Relaxed surfaces of PdAlTe2 (R-3m)

Miller indices refer to the conventional cell with roughly a = 4.2 Å, c = 38.1 Å. A slab's termination, or an adsorbate's site, needn't be the most stable one. Unless it was free, the lattice is the bulk crystal's, which may come from another functional.

A (0001) slab (2 Al, 2 Pd and 4 Te atoms), relaxed in r2SCAN+rVV10:
8
Lattice="4.2278 0 0 -2.1139 3.6614 0 0 0 23.6461" pbc="T T F"
Te 0 0 7.16
Al 2.114 1.22 8.394
Te 0 2.441 10.072
Pd 2.114 1.22 11.046
Pd 0 0 12.601
Te 0 2.441 13.574
Al 0 0 15.252
Te 2.114 1.22 16.486
